Relaxed structures: Cu(111) on N-ended Ta2N(0001) (ε-Fe2N structure)

The metal film is strained to fit the substrate, and the learned potential PET-MAD placed it. DFT then relaxed the substrate's upper half and the film's two nearest planes, with the rest of the film rigid.

The substrate's slab alone (18 N and 36 Ta atoms), relaxed in r2SCAN+rVV10:
54
Lattice="-7.9184 -4.5717 0 0 -9.1434 0 0 0 27.1944" pbc="T T F"
Ta -6.196 -10.738 5.5
Ta -3.436 -9.144 5.504
Ta -6.197 -7.548 5.501
Ta -0.918 -7.548 5.501
Ta -3.557 -6.166 5.5
Ta -6.075 -4.572 5.504
Ta -0.796 -4.572 5.504
Ta -3.558 -2.977 5.501
Ta -0.917 -1.594 5.5
N -5.278 -9.143 6.625
N -2.639 -4.572 6.625
N 0.001 0 6.625
Ta -7.045 -12.202 7.87
Ta -4.405 -10.657 7.87
Ta -7.027 -9.143 7.868
Ta -1.748 -9.143 7.868
Ta -4.405 -7.63 7.87
Ta -7.045 -6.085 7.87
Ta -1.766 -6.085 7.87
Ta -4.387 -4.572 7.868
Ta -1.766 -3.058 7.87
N -2.639 -7.62 9.115
N -5.279 -6.096 9.115
N 0 -6.096 9.115
N -5.279 -3.048 9.115
N 0 -3.048 9.115
N -2.639 -1.524 9.115
Ta -6.164 -10.675 10.377
Ta -3.51 -9.143 10.377
Ta -6.164 -7.612 10.377
Ta -0.885 -7.612 10.377
Ta -3.524 -6.103 10.377
Ta -6.149 -4.572 10.377
Ta -0.87 -4.572 10.377
Ta -3.524 -3.04 10.377
Ta -0.885 -1.532 10.377
N -5.279 -9.144 11.552
N -2.64 -4.572 11.552
N 0 0 11.552
Ta -7.016 -12.153 12.804
Ta -4.377 -10.707 12.804
Ta -7.085 -9.143 12.804
Ta -1.806 -9.143 12.804
Ta -4.377 -7.581 12.804
Ta -7.016 -6.135 12.804
Ta -1.737 -6.135 12.804
Ta -4.446 -4.572 12.804
Ta -1.737 -3.009 12.804
N -2.64 -7.619 13.729
N -5.279 -6.096 13.728
N 0 -6.096 13.728
N -5.279 -3.048 13.729
N -0.001 -3.048 13.729
N -2.64 -1.524 13.728

The strained film alone (52 Cu atoms), relaxed in r2SCAN+rVV10:
52
Lattice="-7.9184 -4.5717 0 0 -9.1434 0 0 0 27.1944" pbc="T T F"
Cu -6.633 -12.768 16.048
Cu -4.806 -11.01 16.048
Cu -7.242 -10.306 16.048
Cu -2.979 -9.251 16.048
Cu -5.415 -8.548 16.048
Cu -7.852 -7.845 16.048
Cu -1.151 -7.493 16.048
Cu -3.588 -6.789 16.048
Cu -6.024 -6.086 16.048
Cu -1.761 -5.031 16.048
Cu -4.197 -4.328 16.048
Cu -2.37 -2.569 16.048
Cu -0.542 -0.811 16.048
Cu -7.649 -11.712 18.078
Cu -3.385 -10.657 18.078
Cu -5.821 -9.954 18.078
Cu -1.558 -8.899 18.078
Cu -3.994 -8.195 18.078
Cu -6.43 -7.492 18.078
Cu -2.167 -6.437 18.078
Cu -4.603 -5.734 18.078
Cu -7.04 -5.03 18.078
Cu -0.339 -4.679 18.078
Cu -2.776 -3.975 18.078
Cu -5.212 -3.272 18.078
Cu -0.948 -2.217 18.078
Cu -6.226 -11.359 20.12
Cu -4.399 -9.6 20.12
Cu -6.835 -8.897 20.12
Cu -0.135 -8.545 20.12
Cu -2.571 -7.842 20.12
Cu -5.008 -7.139 20.12
Cu -7.444 -6.435 20.12
Cu -0.744 -6.084 20.12
Cu -3.18 -5.38 20.12
Cu -5.617 -4.677 20.12
Cu -1.353 -3.622 20.12
Cu -3.789 -2.919 20.12
Cu -1.962 -1.16 20.12
Cu -6.632 -12.765 22.176
Cu -4.805 -11.007 22.176
Cu -7.241 -10.304 22.176
Cu -2.977 -9.249 22.176
Cu -5.414 -8.545 22.176
Cu -7.85 -7.842 22.176
Cu -1.15 -7.49 22.176
Cu -3.586 -6.787 22.176
Cu -6.023 -6.084 22.176
Cu -1.759 -5.029 22.176
Cu -4.196 -4.325 22.176
Cu -2.368 -2.567 22.176
Cu -0.541 -0.809 22.176
